Relaxed structures: Cmcm TaB(001) on P63/mmc Tc(10-10)

5 cells of TaB(001) on 6 of Tc(10-10), with [010] along [0001]; the film is strained by +1.0% and +0.2% in the plane and −0.2% along its normal. The learned potential PET-MAD placed the film on the substrate, for up to three pairs of terminations. DFT then relaxed up to 6 Å on each side of the interface, with the rest of the substrate held and the rest of the film rigid, and the same atoms of each slab alone.

The interface (40 B, 40 Ta and 60 Tc atoms), relaxed in r2SCAN+rVV10:
140
Lattice="0 8.753 0 -8.1999 -4.3765 0 0 0 35.84" pbc="T T F"
Tc -5.469 -1.097 6.521
Tc -2.736 -1.097 6.521
Tc -5.469 3.28 6.521
Tc -2.736 3.28 6.521
Tc -0.003 3.28 6.521
Tc -0.003 7.657 6.521
Tc -6.829 -3.287 7.194
Tc -6.829 1.089 7.194
Tc -4.096 1.089 7.194
Tc -1.362 1.089 7.194
Tc -4.096 5.466 7.194
Tc -1.362 5.466 7.194
Tc -6.835 -1.096 8.741
Tc -4.101 -1.096 8.741
Tc -6.835 3.28 8.741
Tc -4.101 3.28 8.741
Tc -1.368 3.28 8.741
Tc -1.368 7.657 8.741
Tc -5.468 1.091 9.539
Tc -2.734 1.091 9.539
Tc -0.001 1.091 9.539
Tc -5.468 5.467 9.539
Tc -2.734 5.467 9.539
Tc -0.001 5.467 9.539
Tc -5.467 -1.094 11.153
Tc -2.733 -1.094 11.153
Tc -5.467 3.282 11.153
Tc -2.733 3.282 11.153
Tc 0 3.282 11.153
Tc 0 7.659 11.153
Tc -6.841 1.087 11.926
Tc -4.096 1.08 11.911
Tc -1.354 1.088 11.93
Tc -6.83 -3.298 11.954
Tc -4.099 5.468 11.954
Tc -1.367 5.453 11.953
Tc -6.852 -1.077 13.48
Tc -4.096 -1.092 13.465
Tc -6.816 3.271 13.543
Tc -4.095 3.308 13.536
Tc -1.378 3.259 13.527
Tc -1.338 7.684 13.473
Tc -5.465 1.146 14.214
Tc -2.747 1.142 14.218
Tc -8.191 -3.255 14.351
Tc -5.463 5.398 14.403
Tc -2.715 5.394 14.396
Tc -0.008 5.486 14.351
Tc -5.477 -1.187 15.683
Tc -2.721 -1.204 15.679
Tc -8.127 -1.055 15.825
Tc -0.069 7.69 15.818
Tc -5.493 3.334 15.952
Tc -2.693 3.341 15.956
Tc -4.099 0.763 16.58
Tc -6.663 1.12 16.572
Tc -1.532 1.103 16.559
Tc -7.035 -3.262 16.865
Tc -4.106 5.527 16.921
Tc -1.167 5.492 16.867
Ta -5.755 -1.222 18.309
Ta -2.449 -1.224 18.315
Ta -4.107 2.979 18.339
B -7.502 0.511 18.437
B -0.709 0.508 18.434
Ta -7.383 3.026 18.365
Ta -0.826 3.024 18.361
B -5.681 4.804 18.395
B -2.529 4.806 18.391
B -4.101 0.489 18.605
Ta -7.341 -3.126 19.942
B -7.412 -0.555 19.925
Ta -5.78 1.248 19.947
Ta -2.432 1.25 19.947
B -5.725 3.797 19.918
B -2.484 3.797 19.917
Ta -4.104 5.631 19.927
Ta -0.871 5.627 19.941
B -0.798 8.197 19.925
B -4.104 -0.569 19.983
Ta -5.747 -1.297 21.5
Ta -2.457 -1.299 21.503
B -7.399 0.5 21.523
B -4.103 0.5 21.539
B -0.81 0.5 21.522
Ta -7.379 3.077 21.511
Ta -4.099 3.073 21.513
Ta -0.824 3.077 21.509
B -5.734 4.865 21.521
B -2.473 4.867 21.523
Ta -7.385 -3.132 23.092
B -7.385 -0.542 23.088
B -4.104 -0.547 23.094
Ta -5.746 1.243 23.093
Ta -2.463 1.242 23.093
B -5.745 3.835 23.088
B -2.465 3.835 23.088
Ta -4.108 5.622 23.089
Ta -0.829 5.622 23.093
B -0.824 8.21 23.088
Ta -5.743 -1.304 24.663
Ta -2.463 -1.304 24.663
B -7.383 0.491 24.663
B -4.103 0.491 24.663
B -0.823 0.491 24.663
Ta -7.383 3.072 24.663
Ta -4.103 3.072 24.663
Ta -0.823 3.072 24.663
B -5.743 4.867 24.663
B -2.463 4.867 24.663
Ta -7.383 -3.132 26.232
B -7.383 -0.548 26.224
B -4.103 -0.548 26.224
Ta -5.744 1.244 26.232
Ta -2.464 1.244 26.232
B -5.743 3.829 26.224
B -2.463 3.829 26.224
Ta -4.104 5.62 26.232
Ta -0.824 5.62 26.232
B -0.823 8.205 26.224
B -7.384 0.522 27.773
B -4.104 0.522 27.773
B -0.824 0.522 27.773
B -5.744 4.899 27.773
B -2.464 4.899 27.773
Ta -5.742 -1.308 27.856
Ta -2.462 -1.308 27.856
Ta -7.382 3.069 27.856
Ta -4.102 3.069 27.856
Ta -0.822 3.069 27.856
Ta -7.383 -3.201 29.335
B -7.382 -0.443 29.283
B -4.102 -0.443 29.283
Ta -5.743 1.175 29.335
Ta -2.463 1.175 29.335
B -5.742 3.933 29.283
B -2.462 3.933 29.283
Ta -4.103 5.552 29.335
Ta -0.823 5.552 29.335
B -0.822 8.31 29.283

The strained slab of Cmcm TaB(001) alone (40 B and 40 Ta atoms), relaxed in r2SCAN+rVV10:
80
Lattice="0 8.753 0 -8.1999 -4.3765 0 0 0 24" pbc="T T F"
Ta -5.74 -1.222 6.584
Ta -2.461 -1.222 6.584
B -7.383 0.405 6.601
B -4.103 0.405 6.601
B -0.823 0.405 6.601
Ta -7.38 3.155 6.584
Ta -4.1 3.155 6.584
Ta -0.82 3.155 6.584
B -5.743 4.781 6.601
B -2.463 4.781 6.601
Ta -7.387 -3.106 8.024
Ta -5.747 1.271 8.024
Ta -2.467 1.271 8.024
Ta -4.107 5.648 8.024
Ta -0.827 5.647 8.024
B -7.379 -0.557 8.113
B -4.099 -0.557 8.113
B -5.739 3.819 8.113
B -2.459 3.819 8.113
B -0.819 8.196 8.113
Ta -5.734 -1.28 9.642
Ta -2.454 -1.28 9.642
B -7.382 0.505 9.648
B -4.102 0.505 9.648
B -0.822 0.505 9.648
Ta -7.374 3.097 9.642
Ta -4.094 3.097 9.642
Ta -0.814 3.097 9.642
B -5.742 4.882 9.648
B -2.462 4.882 9.648
Ta -7.387 -3.126 11.212
B -7.38 -0.526 11.226
B -4.1 -0.526 11.226
Ta -5.747 1.251 11.212
Ta -2.467 1.251 11.212
B -5.74 3.85 11.226
B -2.46 3.85 11.226
Ta -4.107 5.628 11.212
Ta -0.827 5.628 11.212
B -0.82 8.227 11.226
Ta -5.74 -1.295 12.786
Ta -2.46 -1.296 12.786
B -7.38 0.499 12.786
B -4.1 0.5 12.786
B -0.82 0.499 12.786
Ta -7.38 3.081 12.786
Ta -4.1 3.081 12.786
Ta -0.82 3.081 12.786
B -5.74 4.876 12.786
B -2.46 4.876 12.786
B -7.38 -0.539 14.347
B -4.1 -0.539 14.347
B -5.74 3.837 14.347
B -2.46 3.837 14.347
B -0.82 8.214 14.347
Ta -7.38 -3.124 14.354
Ta -5.74 1.253 14.354
Ta -2.461 1.253 14.354
Ta -4.1 5.629 14.354
Ta -0.821 5.629 14.354
B -7.381 0.531 15.895
B -4.101 0.531 15.895
B -0.821 0.531 15.895
B -5.741 4.907 15.895
B -2.461 4.907 15.895
Ta -5.739 -1.299 15.979
Ta -2.459 -1.299 15.979
Ta -7.379 3.077 15.979
Ta -4.099 3.077 15.979
Ta -0.819 3.077 15.979
B -7.379 -0.435 17.406
B -4.099 -0.435 17.406
B -0.819 -0.435 17.406
B -5.739 3.942 17.406
B -2.459 3.942 17.406
Ta -7.38 -3.193 17.458
Ta -5.74 1.184 17.458
Ta -2.46 1.184 17.458
Ta -4.1 5.56 17.458
Ta -0.82 5.56 17.458
